Relaxed structures from a DFT study of an N dangling bond (backed by two Si) near the interface of nitrided SiO2 on Si0.75Ge0.25(110) strained to Si

They can include metastable forms and reference structures, such as a clean host or a free molecule. Learned potentials proposed many of the starting structures, and made any amorphous part.

A reaction's end (Ge24H5N8O68Si131, charge +1), relaxed in r2SCAN:
236
Lattice="10.8886 0 0 0 11.5491 0 -0.7137 -0.4219 31.6983" pbc="T T T"
Si 1.339 7.771 0.488
Si 2.014 1.921 0.717
Si 2.561 5.662 0.666
Si 7.773 1.765 0.868
Si 7.9 5.531 0.88
Si 6.621 7.495 0.911
Si 2.803 9.546 0.851
Si 1.149 11.288 0.919
Si 6.565 11.335 0.893
Si 0.977 3.992 1.031
Si 7.942 9.419 0.986
Si 6.516 3.676 1.141
H 2.705 1.756 2.192
Ge 10.792 7.604 2.593
Si 9.31 1.781 2.716
Si 3.763 5.734 2.753
Si 9.299 5.698 2.776
Si 10.588 3.757 2.934
Ge 5.279 7.55 2.878
Si 3.911 9.5 2.891
Si 9.34 9.512 2.861
Si 5.258 11.372 2.859
Si 10.712 11.424 2.88
Ge 5.127 3.795 3.003
Si 3.962 1.744 3.191
Si 7.953 1.809 4.685
Si 2.488 5.681 4.732
Si 1.116 7.568 4.716
Si 1.14 3.765 4.797
Si 7.989 5.694 4.762
Ge 2.505 9.492 4.815
Ge 7.979 9.499 4.83
Si 6.594 11.457 4.802
Si 6.638 3.759 4.854
Si 6.597 7.561 4.854
Si 1.086 11.402 4.854
Ge 2.451 1.784 4.985
Ge 9.276 1.79 6.699
Si 3.883 5.663 6.669
Si 9.318 5.699 6.707
Si 10.679 7.601 6.693
Si 5.287 3.774 6.773
Ge 10.693 3.761 6.764
Si 5.237 7.584 6.764
Si 3.895 9.506 6.772
Si 9.311 9.497 6.809
Si 5.28 11.405 6.772
Si 10.654 11.4 6.771
Ge 3.928 1.817 6.901
Ge 2.521 5.667 8.65
Si 1.138 7.612 8.646
Si 7.939 1.801 8.693
Si 1.153 3.719 8.732
Si 6.601 3.725 8.703
Ge 7.96 5.677 8.676
Si 6.569 7.611 8.713
Si 2.538 9.49 8.696
Si 7.963 9.503 8.738
Ge 1.148 11.43 8.721
Si 6.612 11.419 8.716
Si 2.512 1.828 8.81
Si 9.305 1.798 10.625
Si 3.881 5.697 10.611
Si -0.169 7.636 10.625
Si 5.234 7.598 10.647
Si -0.223 -0.117 10.681
Ge 5.224 -0.128 10.687
Si 3.839 1.811 10.731
Si -0.19 3.691 10.651
Ge 5.23 3.742 10.655
Ge 9.368 5.672 10.664
Si 3.845 9.476 10.655
Si 9.322 9.513 10.666
Ge 2.487 5.676 12.543
Si 1.169 -0.124 12.586
Si 7.944 1.797 12.55
Si 1.146 3.695 12.582
Si 6.599 3.698 12.6
Ge 7.937 5.67 12.643
Si 1.124 7.635 12.595
Si 6.551 7.604 12.593
Si 2.528 9.517 12.603
Si 6.586 -0.093 12.668
Si 2.523 1.787 12.676
Ge 7.966 9.513 12.651
Ge 9.285 1.804 14.518
Si -0.239 3.749 14.469
Si 5.233 3.671 14.496
Ge 3.93 5.658 14.505
Si -0.217 7.6 14.544
Si 5.259 7.647 14.539
Si 3.899 9.559 14.532
Ge -0.174 -0.149 14.557
Si 3.865 1.767 14.636
Si 9.339 5.674 14.576
Si 9.316 9.495 14.636
Si 5.291 -0.115 14.655
Si 1.105 3.73 16.355
Si 6.539 3.696 16.411
Si 2.496 5.6 16.384
Ge 1.274 7.624 16.417
Si 6.665 7.667 16.427
Si 2.422 1.819 16.526
Ge 7.931 1.79 16.547
Ge 7.91 5.647 16.511
Si 2.586 9.597 16.47
Si 1.106 -0.131 16.569
Si 8.076 9.52 16.646
Si 6.588 -0.196 16.681
Si 3.923 5.647 18.193
Si 5.224 7.569 18.225
Si 5.214 3.724 18.314
Si -0.157 3.782 18.302
Si 9.435 5.709 18.325
Si -0.013 7.517 18.382
Si -0.247 -0.068 18.547
Si 3.748 1.792 18.457
Si 9.348 1.877 18.46
Si 3.805 9.388 18.474
Si 5.078 -0.099 18.565
Si 9.477 9.391 18.62
O 0.976 3.981 19.504
O 6.338 4.012 19.524
H 8.485 1.943 19.674
O 3.197 5.86 19.656
O 5.981 7.452 19.681
O 2.742 8.915 19.66
O 0.74 0.218 19.832
O 9.052 5.948 19.936
N 0.65 7.102 19.988
O 8.625 9.052 19.998
O 5.638 0.414 20.085
N 3.168 1.426 20.119
Si 1.853 8.079 20.757
Si 1.671 1.051 20.851
Si 10.283 6.347 20.961
Si 4.627 1.296 21.055
Si 1.06 3.917 21.13
Si 6.01 4.048 21.122
O 4.969 2.849 21.346
Si 3.449 5.691 21.251
Si 5.927 7.142 21.263
O 0.893 2.344 21.481
N 5.195 5.556 21.539
Si 8.548 8.467 21.519
O 1.112 9.25 21.613
O 2.521 4.424 21.66
N -0.219 4.88 21.796
O 7.429 7.326 21.757
O 7.35 3.578 21.921
N 2.823 7.17 21.916
O 9.843 7.576 21.935
O 2.022 0.126 22.116
O 5.142 8.312 22.077
O 8.302 9.763 22.43
O 4.684 0.652 22.53
O 8.244 0.909 22.552
Si 1.724 10.232 22.734
Si 7.815 2.435 23.004
Si 3.815 8.136 22.989
O 3.092 9.552 23.275
Si 10.026 4.496 23.36
Si 8.051 11.036 23.367
O 9.194 3.097 23.574
Si 5.522 0.774 23.91
O 6.486 2.124 23.948
O 9.015 5.655 23.862
O 0.681 10.44 23.918
O 6.545 11.06 23.982
O 0.511 4.454 24.239
O 4.252 7.566 24.448
O 9.068 10.877 24.608
O 6.774 6.841 24.73
O 4.42 0.703 25.11
Si -0.321 10.629 25.134
Si 8.186 6.159 25.162
Si 5.351 6.977 25.485
Si 0.951 5.177 25.604
O 0.825 6.814 25.569
O 4.832 5.522 25.913
O 9.076 7.303 25.881
O 0.069 0.406 25.989
O 2.403 4.61 26.051
H 7.903 5.039 26.068
O -0.175 9.306 26.071
Si -0.328 7.715 26.332
Si 4.137 -0.054 26.509
O 4.895 10.089 26.49
O -0.229 4.761 26.639
Si 3.844 4.669 26.821
O 5.567 7.736 26.919
O 2.601 11.139 26.945
O 4.673 3.284 27.046
Si -0.432 0.82 27.465
O 8.97 0.18 27.613
Si 5.598 9.187 27.615
O 4.787 0.795 27.721
O -0.448 2.401 27.714
O 7.101 9.743 27.827
O -0.194 7.421 27.925
Si -0.229 3.966 28.022
Si 4.886 2.286 28.303
O 3.567 5.291 28.3
Si 1.892 10.777 28.369
Si 8.196 10.668 28.549
O 0.6 0.173 28.551
O 1.497 9.228 28.627
O 1.19 4.231 28.741
O 9.491 4.571 28.969
O 4.802 9.225 29.063
O 6.242 2.294 29.197
Si 0.736 7.885 29.151
O 9.307 9.672 29.179
O 3.66 2.673 29.275
Si 2.314 5.237 29.327
O 1.84 6.762 29.484
O 2.967 11.081 29.565
O 7.49 -0.007 29.719
O 8.644 2.412 30.062
Si 7.297 1.531 30.196
Si 4.008 10.02 30.241
Si 9.031 3.95 30.381
N -0.114 7.989 30.668
Si 9.606 9.25 30.703
H 2.84 0.926 30.789
Si 3.432 3.1 30.811
N 2.662 4.642 30.91
O 7.898 4.857 31.093
O 4.979 10.913 31.179
O 3.137 9.082 31.251
N 2.588 1.726 31.371
O -0.606 3.867 31.379
H 5.009 7.119 31.421
O 8.219 8.807 31.382
O 4.865 3.265 31.502
O -0.701 10.569 31.461

A reaction's end (Ge24H5N8O68Si131, charge +1), relaxed in r2SCAN:
236
Lattice="10.8886 0 0 0 11.5491 0 -0.7137 -0.4219 31.6983" pbc="T T T"
Si 1.34 7.756 0.49
Si 2.599 5.673 0.647
Si 7.797 1.755 0.864
Si 7.868 5.491 0.855
Si 6.641 7.491 0.865
Si 2.842 9.485 0.87
Si 6.572 11.328 0.904
Si 7.954 9.425 0.983
Si 1.207 11.208 1.01
Si 2.484 1.606 1.072
Si 6.481 3.624 1.149
Si 0.912 4.129 1.135
H 1.428 2.671 1.618
Ge 10.766 7.592 2.595
Si 9.325 1.784 2.711
Si 3.788 5.712 2.751
Si 9.192 5.732 2.807
Si 3.909 1.724 2.92
Ge 5.314 7.526 2.861
Si 3.961 9.485 2.894
Si 9.315 9.5 2.878
Si 5.29 11.376 2.877
Si 10.698 11.398 2.9
Ge 5.145 3.765 3.039
Si 10.492 3.826 3
Si 7.964 1.803 4.688
Si 2.493 5.676 4.723
Si 1.116 7.558 4.711
Ge 2.463 1.779 4.813
Si 1.137 3.767 4.785
Si 7.957 5.697 4.816
Ge 2.515 9.48 4.796
Si 1.097 11.395 4.846
Si 6.613 11.444 4.805
Si 6.639 3.747 4.878
Si 6.581 7.559 4.873
Ge 7.979 9.484 4.853
Ge 9.29 1.781 6.698
Si 3.883 5.655 6.667
Si 9.332 5.691 6.72
Si 10.691 7.592 6.698
Ge 3.897 1.812 6.796
Si 5.277 3.758 6.778
Ge 10.708 3.75 6.767
Si 5.221 7.585 6.773
Si 3.888 9.507 6.768
Si 9.326 9.487 6.813
Si 5.275 11.408 6.756
Si 10.669 11.392 6.77
Si 1.148 7.605 8.649
Si 7.944 1.793 8.688
Si 1.162 3.709 8.732
Si 6.598 3.712 8.702
Ge 2.527 5.659 8.65
Ge 7.96 5.666 8.677
Si 6.573 7.605 8.709
Si 2.54 9.487 8.696
Si 7.964 9.501 8.732
Ge 1.152 11.426 8.722
Si 6.608 11.418 8.704
Si 2.523 1.819 8.755
Si 9.308 1.792 10.623
Si -0.185 3.684 10.649
Si 3.889 5.69 10.609
Si -0.168 7.63 10.622
Si 5.241 7.592 10.646
Si -0.22 -0.121 10.679
Ge 5.231 -0.133 10.68
Si 3.842 1.803 10.695
Ge 5.236 3.733 10.655
Ge 9.37 5.664 10.663
Si 3.852 9.471 10.651
Si 9.323 9.51 10.662
Si 7.949 1.792 12.549
Ge 2.492 5.671 12.539
Si 1.174 -0.129 12.582
Si 1.151 3.689 12.579
Si 6.603 3.691 12.6
Ge 7.942 5.663 12.644
Si 1.127 7.63 12.592
Si 6.557 7.599 12.592
Si 2.533 9.511 12.599
Ge 7.971 9.508 12.648
Si 6.59 -0.098 12.664
Si 2.53 1.781 12.652
Ge 9.292 1.799 14.516
Si -0.231 3.744 14.469
Si 5.237 3.666 14.494
Ge 3.934 5.654 14.503
Si -0.212 7.595 14.542
Si 5.264 7.642 14.539
Si 3.904 9.554 14.53
Ge -0.168 -0.153 14.555
Si 3.87 1.762 14.62
Si 9.345 5.668 14.576
Si 9.322 9.491 14.633
Si 5.295 -0.12 14.65
Si 1.112 3.726 16.356
Si 6.544 3.692 16.409
Si 2.503 5.596 16.384
Ge 1.279 7.619 16.416
Si 6.671 7.663 16.428
Si 2.43 1.815 16.517
Ge 7.937 1.786 16.544
Ge 7.917 5.643 16.512
Si 2.59 9.593 16.467
Si 1.113 -0.133 16.567
Si 8.081 9.516 16.643
Si 6.593 -0.2 16.677
Si 3.929 5.645 18.194
Si 5.229 7.568 18.227
Si 5.221 3.723 18.312
Si -0.151 3.778 18.304
Si 9.441 5.704 18.327
Si -0.007 7.512 18.383
Si -0.241 -0.07 18.545
Si 3.755 1.79 18.452
Si 9.352 1.874 18.458
Si 3.809 9.386 18.472
Si 5.084 -0.102 18.562
Si 9.484 9.388 18.617
O 0.976 3.98 19.511
O 6.346 4.014 19.521
H 8.49 1.938 19.672
O 3.203 5.855 19.657
O 5.979 7.458 19.687
O 2.749 8.913 19.661
O 0.744 0.218 19.832
O 9.063 5.938 19.942
N 0.658 7.099 19.989
O 8.632 9.049 19.995
O 5.644 0.412 20.082
N 3.174 1.426 20.116
Si 1.86 8.077 20.757
Si 1.677 1.05 20.851
Si 4.634 1.296 21.05
Si 10.293 6.344 20.965
Si 1.068 3.915 21.137
Si 6.019 4.048 21.119
O 4.979 2.849 21.341
Si 3.457 5.688 21.252
Si 5.932 7.143 21.268
O 0.902 2.342 21.487
N 5.204 5.555 21.54
Si 8.558 8.467 21.517
O 1.12 9.247 21.614
O 2.53 4.421 21.664
N -0.205 4.882 21.811
O 7.436 7.329 21.756
O 7.36 3.581 21.919
N 2.831 7.168 21.917
O 9.851 7.575 21.935
O 2.03 0.122 22.114
O 5.15 8.307 22.093
O 8.318 9.766 22.425
O 4.689 0.655 22.526
O 8.256 0.915 22.546
Si 1.731 10.23 22.735
Si 7.825 2.439 23.002
Si 3.818 8.132 22.996
O 3.096 9.548 23.28
Si 10.032 4.504 23.373
Si 8.061 11.04 23.359
O 9.199 3.103 23.581
Si 5.532 0.774 23.902
O 6.495 2.124 23.944
O 9.014 5.663 23.862
O 0.686 10.438 23.918
O 6.554 11.06 23.968
O 0.503 4.468 24.274
O 4.247 7.56 24.459
O 9.073 10.888 24.605
O 6.778 6.865 24.729
O 4.435 0.7 25.107
Si -0.317 10.64 25.132
Si 8.187 6.176 25.158
Si 5.357 6.983 25.491
Si 0.958 5.202 25.628
O 0.823 6.837 25.584
O 4.87 5.511 25.908
O 9.076 7.321 25.876
O 0.075 0.419 25.983
O 2.421 4.654 26.062
H 7.906 5.06 26.07
O -0.179 9.325 26.082
Si -0.335 7.734 26.343
Si 4.153 -0.062 26.503
O 4.946 10.102 26.498
O -0.198 4.784 26.693
Si 3.866 4.688 26.826
O 5.56 7.735 26.93
O 2.616 11.107 26.914
O 4.651 3.283 27.07
Si -0.413 0.823 27.464
O 8.985 0.193 27.622
Si 5.625 9.187 27.63
O 4.77 0.798 27.724
O -0.406 2.405 27.725
O 7.148 9.703 27.827
O -0.221 7.437 27.937
Si -0.147 3.957 28.056
Si 4.833 2.279 28.326
O 3.628 5.331 28.305
Si 1.915 10.758 28.345
O 0.633 0.175 28.537
Si 8.208 10.672 28.549
O 1.504 9.213 28.598
O 1.297 4.194 28.728
O 9.646 4.556 29.09
Si 0.738 7.887 29.146
O 4.836 9.248 29.08
O 9.344 9.726 29.209
O 6.159 2.304 29.262
O 3.587 2.655 29.281
Si 2.374 5.25 29.324
O 1.831 6.75 29.466
O 2.971 11.076 29.539
O 7.435 -0.014 29.683
O 8.597 2.387 29.947
Si 7.26 1.517 30.186
Si 4.008 10.046 30.245
Si 9.111 3.834 30.422
H 1.806 1.369 30.471
N -0.084 8.013 30.677
Si 9.671 9.309 30.726
Si 3.316 3.039 30.817
N 2.721 4.668 30.911
O 8.063 4.795 31.184
O 3.138 9.082 31.241
O 4.964 10.93 31.206
N 2.212 1.829 31.279
O -0.552 3.478 31.425
H 4.999 7.142 31.4
O 8.293 8.877 31.424
O -0.577 10.622 31.459
O 4.664 2.972 31.66

A reaction's end (Ge24H5N8O68Si131, charge +1), relaxed in HSE06:
236
Lattice="10.8886 0 0 0 11.5491 0 -0.7137 -0.4219 31.6983" pbc="T T T"
Si 1.343 7.759 0.503
Si 2.596 5.678 0.66
Si 7.78 1.75 0.874
Si 7.879 5.494 0.872
Si 6.654 7.492 0.884
Si 2.847 9.483 0.884
Si 6.569 11.318 0.92
Si 7.963 9.424 1.011
Si 1.22 11.21 1.031
Si 2.49 1.617 1.086
Si 0.911 4.13 1.144
Si 6.486 3.633 1.166
H 1.4 2.653 1.613
Ge 10.774 7.593 2.608
Si 9.319 1.782 2.714
Si 3.786 5.717 2.759
Si 9.203 5.735 2.819
Si 3.909 1.729 2.936
Ge 5.319 7.527 2.873
Si 3.965 9.484 2.908
Si 9.325 9.502 2.898
Si 5.285 11.379 2.888
Si 10.7 11.403 2.912
Si 10.491 3.822 3.008
Ge 5.143 3.771 3.053
Si 7.963 1.803 4.69
Si 2.494 5.677 4.73
Si 1.119 7.558 4.723
Ge 2.463 1.779 4.827
Si 1.138 3.768 4.789
Si 7.962 5.699 4.822
Ge 2.515 9.481 4.806
Si 6.612 11.446 4.811
Si 6.645 3.75 4.886
Si 6.584 7.557 4.885
Ge 7.979 9.486 4.864
Si 1.095 11.396 4.856
Ge 9.289 1.781 6.699
Si 3.887 5.654 6.668
Si 9.334 5.694 6.723
Si 10.691 7.594 6.704
Ge 3.902 1.814 6.805
Si 5.282 3.76 6.782
Ge 10.708 3.752 6.771
Si 5.221 7.585 6.779
Si 3.893 9.508 6.774
Si 9.327 9.488 6.822
Si 5.278 11.408 6.762
Si 10.668 11.391 6.777
Ge 2.527 5.66 8.649
Si 1.148 7.608 8.649
Si 7.944 1.794 8.688
Si 1.163 3.709 8.735
Si 6.6 3.712 8.704
Ge 7.96 5.668 8.678
Si 6.572 7.608 8.712
Si 2.542 9.487 8.697
Si 7.964 9.502 8.736
Ge 1.154 11.426 8.725
Si 6.61 11.418 8.706
Si 2.524 1.821 8.761
Si 9.308 1.792 10.618
Si -0.184 3.681 10.649
Si 3.89 5.694 10.606
Si -0.166 7.634 10.62
Si 5.241 7.593 10.646
Si -0.221 -0.12 10.679
Ge 5.229 -0.133 10.68
Si 3.84 1.805 10.697
Ge 5.234 3.734 10.655
Ge 9.374 5.665 10.663
Si 3.851 9.469 10.65
Si 9.324 9.511 10.661
Si 7.95 1.793 12.54
Ge 2.489 5.674 12.534
Si 1.176 -0.129 12.578
Si 1.152 3.688 12.576
Si 6.604 3.69 12.597
Ge 7.943 5.664 12.642
Si 1.125 7.635 12.589
Si 6.557 7.6 12.588
Si 2.533 9.512 12.594
Ge 7.97 9.51 12.645
Si 6.59 -0.095 12.661
Si 2.529 1.781 12.651
Ge -0.166 -0.153 14.549
Ge 9.292 1.8 14.505
Si -0.229 3.745 14.463
Si 5.238 3.665 14.487
Ge 3.937 5.655 14.493
Si -0.214 7.597 14.536
Si 5.264 7.646 14.532
Si 3.905 9.557 14.519
Si 5.295 -0.119 14.644
Si 3.871 1.762 14.614
Si 9.348 5.668 14.572
Si 9.32 9.491 14.627
Si 1.116 3.725 16.348
Si 6.542 3.692 16.402
Si 2.503 5.595 16.372
Ge 1.282 7.621 16.404
Si 6.672 7.667 16.417
Si 2.433 1.815 16.506
Ge 7.933 1.784 16.529
Ge 7.915 5.644 16.503
Si 2.591 9.597 16.453
Si 1.117 -0.13 16.558
Si 8.08 9.519 16.634
Si 6.588 -0.201 16.669
Si 3.929 5.643 18.18
Si 5.224 7.568 18.208
Si 5.215 3.716 18.301
Si -0.152 3.779 18.291
Si 9.45 5.709 18.313
Si 3.752 1.785 18.443
Si 9.353 1.875 18.436
Si -0.003 7.518 18.374
Si -0.238 -0.063 18.531
Si 3.806 9.385 18.454
Si 5.077 -0.105 18.553
Si 9.487 9.394 18.6
O 0.955 3.98 19.509
O 6.337 4.005 19.507
O 3.203 5.855 19.64
O 2.748 8.913 19.64
H 8.497 1.935 19.652
O 5.963 7.462 19.669
O 0.731 0.237 19.824
O 9.077 5.934 19.925
N 0.66 7.106 19.978
O 8.635 9.059 19.973
O 5.631 0.404 20.072
N 3.169 1.418 20.101
Si 1.867 8.079 20.742
Si 1.673 1.054 20.842
Si 4.626 1.293 21.038
Si 10.296 6.351 20.952
Si 1.064 3.923 21.131
Si 6.008 4.042 21.102
Si 3.458 5.693 21.233
Si 5.929 7.141 21.246
O 4.965 2.847 21.317
O 0.913 2.35 21.483
N 5.202 5.553 21.517
Si 8.553 8.475 21.49
O 2.525 4.435 21.65
O 1.131 9.245 21.604
O 7.434 7.335 21.723
N -0.204 4.895 21.81
O 7.342 3.571 21.906
N 2.84 7.173 21.897
O 9.844 7.585 21.911
O 2.022 0.122 22.101
O 5.156 8.3 22.08
O 8.309 9.774 22.395
O 4.693 0.665 22.519
O 8.256 0.922 22.533
Si 1.738 10.229 22.723
Si 7.82 2.441 22.99
Si 3.825 8.133 22.979
O 3.106 9.549 23.256
Si 8.065 11.044 23.335
Si 10.025 4.512 23.367
O 9.189 3.114 23.561
Si 5.537 0.775 23.894
O 6.499 2.123 23.938
O 9.008 5.666 23.863
O 0.706 10.43 23.916
O 6.562 11.066 23.95
O 0.488 4.468 24.276
O 4.253 7.573 24.445
O 9.087 10.882 24.569
O 6.771 6.853 24.743
O 4.448 0.692 25.103
Si -0.314 10.623 25.115
Si 8.178 6.16 25.164
Si 5.347 6.993 25.489
Si 0.944 5.184 25.637
O 0.81 6.816 25.609
O 4.835 5.535 25.913
O 9.066 7.292 25.896
O 0.072 0.395 25.979
O 2.407 4.636 26.067
H 7.899 5.03 26.059
O -0.194 9.302 26.053
Si -0.348 7.721 26.35
Si 4.164 -0.053 26.507
O 4.99 10.133 26.528
O -0.204 4.752 26.7
Si 3.847 4.701 26.834
O 5.55 7.75 26.924
O 2.636 11.082 26.915
O 4.66 3.318 27.089
Si -0.406 0.799 27.462
O 8.996 0.166 27.627
Si 5.635 9.186 27.648
O 4.744 0.835 27.72
O -0.408 2.378 27.733
O -0.237 7.454 27.948
O 7.161 9.678 27.868
Si -0.157 3.93 28.063
Si 4.833 2.304 28.335
O 3.593 5.344 28.308
Si 1.93 10.74 28.344
O 0.651 0.158 28.524
O 1.51 9.201 28.605
Si 8.215 10.665 28.569
O 1.28 4.178 28.744
O 9.631 4.534 29.087
O 4.837 9.233 29.091
Si 0.725 7.889 29.157
O 9.349 9.734 29.244
O 6.162 2.304 29.265
O 3.598 2.682 29.299
Si 2.349 5.242 29.334
O 1.794 6.734 29.481
O 2.981 11.057 29.542
O 7.44 -0.003 29.684
O 8.59 2.39 29.988
Si 7.253 1.519 30.196
Si 4.011 10.028 30.255
Si 9.104 3.841 30.434
H 1.853 1.364 30.49
N -0.082 8.019 30.697
Si 3.327 3.058 30.834
Si 9.678 9.315 30.756
N 2.707 4.675 30.923
O 8.062 4.806 31.195
O 4.972 10.9 31.219
N 2.241 1.833 31.3
O 3.137 9.078 31.255
O -0.553 3.506 31.435
H 5.022 7.146 31.413
O 8.304 8.885 31.456
O -0.565 10.623 31.487
O 4.679 3.019 31.666

A reaction's end (Ge24H5N8O68Si131, charge +1), relaxed in HSE06:
236
Lattice="10.8886 0 0 0 11.5491 0 -0.7137 -0.4219 31.6983" pbc="T T T"
O 5.195 3.376 0.09
N 2.461 2.96 0.191
Si 1.295 7.894 0.501
Si 1.157 4.043 0.748
Si 2.55 5.884 0.664
Si 7.825 5.493 0.836
Si 7.757 1.762 0.881
Si 6.609 7.494 0.927
Si 2.836 9.575 0.9
Si 6.54 11.336 0.928
Si 7.91 9.427 1.007
Si 1.149 11.262 1.077
Si 2.425 1.638 1.244
Si 6.411 3.624 1.165
Ge 10.765 7.558 2.58
Si 9.341 1.754 2.693
Si 9.367 5.548 2.668
Si 10.794 3.62 2.758
Si 3.752 5.732 2.765
Ge 5.288 7.53 2.902
Si 3.942 9.494 2.929
Si 9.308 9.45 2.881
Si 5.295 11.357 2.916
Si 3.931 1.707 3
Si 10.666 11.357 2.972
Ge 5.124 3.784 3.084
Si 7.99 1.796 4.678
Si 1.174 3.723 4.743
Si 8.078 5.616 4.708
Si 2.493 5.66 4.738
Si 1.11 7.536 4.71
Si 6.653 7.487 4.844
Ge 2.506 9.461 4.824
Si 6.647 11.426 4.816
Ge 2.484 1.746 4.89
Si 6.667 3.737 4.884
Ge 7.991 9.451 4.862
Si 1.094 11.378 4.892
Ge 9.297 1.765 6.699
Ge 10.728 3.726 6.726
Si 3.901 5.63 6.666
Si 9.352 5.664 6.686
Si 10.7 7.57 6.698
Ge 3.947 1.783 6.835
Si 5.308 3.744 6.785
Si 5.276 7.532 6.752
Si 3.937 9.466 6.758
Si 9.338 9.462 6.823
Si 5.313 11.376 6.766
Si 10.668 11.372 6.803
Ge 2.545 5.64 8.647
Si 1.166 7.587 8.642
Si 7.957 1.776 8.691
Si 1.18 3.687 8.707
Si 6.615 3.695 8.712
Ge 7.983 5.644 8.656
Si 6.591 7.58 8.709
Si 2.576 9.456 8.686
Si 7.98 9.476 8.741
Ge 1.183 11.399 8.73
Si 6.633 11.393 8.715
Si 2.544 1.801 8.77
Si 9.328 1.774 10.616
Si -0.164 3.663 10.631
Ge 9.394 5.647 10.648
Si 3.901 5.677 10.61
Si -0.146 7.617 10.617
Si 5.258 7.573 10.646
Si -0.2 -0.141 10.683
Si 3.855 1.789 10.708
Ge 5.248 3.72 10.661
Si 3.868 9.449 10.651
Si 9.342 9.491 10.663
Ge 5.243 11.399 10.684
Si 7.965 1.78 12.539
Ge 2.501 5.661 12.538
Si 1.19 -0.143 12.585
Si 1.163 3.675 12.57
Si 6.62 3.678 12.6
Ge 7.96 5.651 12.632
Si 1.138 7.622 12.591
Si 6.571 7.585 12.592
Si 2.547 9.498 12.596
Ge 7.983 9.497 12.646
Si 6.604 -0.107 12.667
Si 2.541 1.769 12.659
Ge 9.301 1.792 14.509
Si -0.218 3.736 14.462
Si 5.251 3.657 14.492
Ge 3.948 5.646 14.499
Si -0.204 7.589 14.537
Si 5.277 7.637 14.539
Si 3.917 9.548 14.524
Ge -0.157 -0.16 14.555
Si 3.882 1.755 14.622
Si 9.358 5.661 14.569
Si 9.328 9.483 14.632
Si 5.306 -0.127 14.653
Si 1.125 3.722 16.352
Si 6.55 3.688 16.409
Si 2.511 5.593 16.377
Ge 1.289 7.618 16.408
Si 6.676 7.661 16.434
Si 2.445 1.813 16.516
Ge 7.938 1.778 16.533
Ge 7.924 5.64 16.501
Si 2.595 9.596 16.455
Si 1.125 -0.13 16.564
Si 8.083 9.516 16.638
Si 6.59 -0.205 16.686
Si 3.931 5.645 18.19
Si 5.219 7.575 18.225
Si 5.223 3.723 18.31
Si -0.149 3.78 18.295
Si 9.455 5.712 18.313
Si 9.358 1.874 18.439
Si 0 7.522 18.377
Si -0.231 -0.061 18.537
Si 3.76 1.791 18.46
Si 3.8 9.39 18.461
Si 5.077 -0.104 18.578
Si 9.49 9.398 18.602
O 0.953 3.975 19.518
O 6.344 4.024 19.514
O 3.196 5.848 19.647
O 2.745 8.916 19.65
H 8.5 1.934 19.653
O 5.924 7.498 19.705
O 0.734 0.24 19.832
O 9.071 5.948 19.921
N 0.657 7.114 19.984
O 8.629 9.068 19.973
O 5.617 0.392 20.108
N 3.168 1.434 20.116
Si 1.863 8.085 20.753
Si 1.674 1.058 20.853
Si 10.287 6.364 20.952
Si 4.62 1.303 21.063
Si 1.053 3.924 21.141
Si 6.011 4.059 21.108
Si 3.449 5.692 21.241
O 4.976 2.857 21.315
Si 5.911 7.154 21.278
O 0.907 2.35 21.498
N 5.192 5.56 21.528
Si 8.539 8.491 21.492
O 1.129 9.248 21.62
O 2.514 4.436 21.661
O 7.424 7.349 21.729
N -0.218 4.904 21.808
O 7.344 3.601 21.918
N 2.831 7.171 21.906
O 9.832 7.599 21.91
O 2.041 0.115 22.1
O 5.147 8.291 22.15
O 8.278 9.795 22.389
O 8.23 0.948 22.524
O 4.67 0.71 22.561
Si 1.733 10.233 22.74
Si 7.817 2.467 23
Si 3.799 8.111 23.021
O 3.081 9.53 23.302
Si 8.036 11.07 23.326
Si 10.011 4.542 23.37
O 9.193 3.133 23.57
Si 5.528 0.821 23.929
O 8.976 5.684 23.86
O 0.688 10.473 23.913
O 6.503 2.16 23.959
O 6.54 11.1 23.958
O 0.479 4.544 24.273
O 4.199 7.51 24.483
O 9.063 10.92 24.552
O 6.731 6.847 24.765
Si -0.337 10.694 25.105
O 4.46 0.771 25.162
Si 8.164 6.196 25.167
Si 5.318 6.978 25.532
Si 0.922 5.277 25.628
O 0.78 6.908 25.605
O 9.038 7.373 25.846
O 0.028 0.491 25.939
O 4.865 5.51 26.017
O 2.381 4.743 26.074
H 7.927 5.085 26.096
O -0.224 9.389 26.064
Si -0.389 7.805 26.338
Si 4.134 0.009 26.551
O 4.995 10.217 26.555
O -0.22 4.836 26.684
Si 3.78 4.754 26.904
O 5.511 7.804 26.93
O 2.606 11.105 26.914
O 4.416 3.32 27.292
Si -0.443 0.887 27.429
O 8.96 0.244 27.599
O -0.435 2.466 27.725
Si 5.617 9.238 27.659
O 4.613 0.872 27.826
O -0.316 7.539 27.94
O 7.148 9.717 27.885
Si -0.212 4.026 28.053
O 3.528 5.461 28.341
Si 1.886 10.813 28.349
O 0.613 0.231 28.469
Si 4.575 2.302 28.538
O 1.435 9.287 28.606
Si 8.173 10.76 28.556
O 1.189 4.311 28.811
O 9.497 4.642 28.974
Si 0.641 7.986 29.15
O 4.804 9.296 29.096
O 9.314 9.871 29.279
O 5.916 2.354 29.444
Si 2.287 5.376 29.36
O 3.318 2.569 29.547
O 1.733 6.863 29.476
O 7.356 0.109 29.623
O 2.918 11.107 29.575
O 8.399 2.548 29.925
Si 7.136 1.596 30.214
Si 8.938 4.003 30.333
Si 3.973 10.086 30.259
H 0.046 1.301 30.434
H -0.63 1.285 30.734
N -0.159 8.092 30.692
Si 9.581 9.358 30.772
N 2.72 4.883 30.944
Si 3.103 3.207 31.021
O 7.848 4.946 31.053
O 4.93 10.956 31.233
O 3.116 9.129 31.271
O 10.153 3.777 31.363
H 4.992 7.121 31.443
O 8.184 8.888 31.398
O -0.699 10.604 31.622
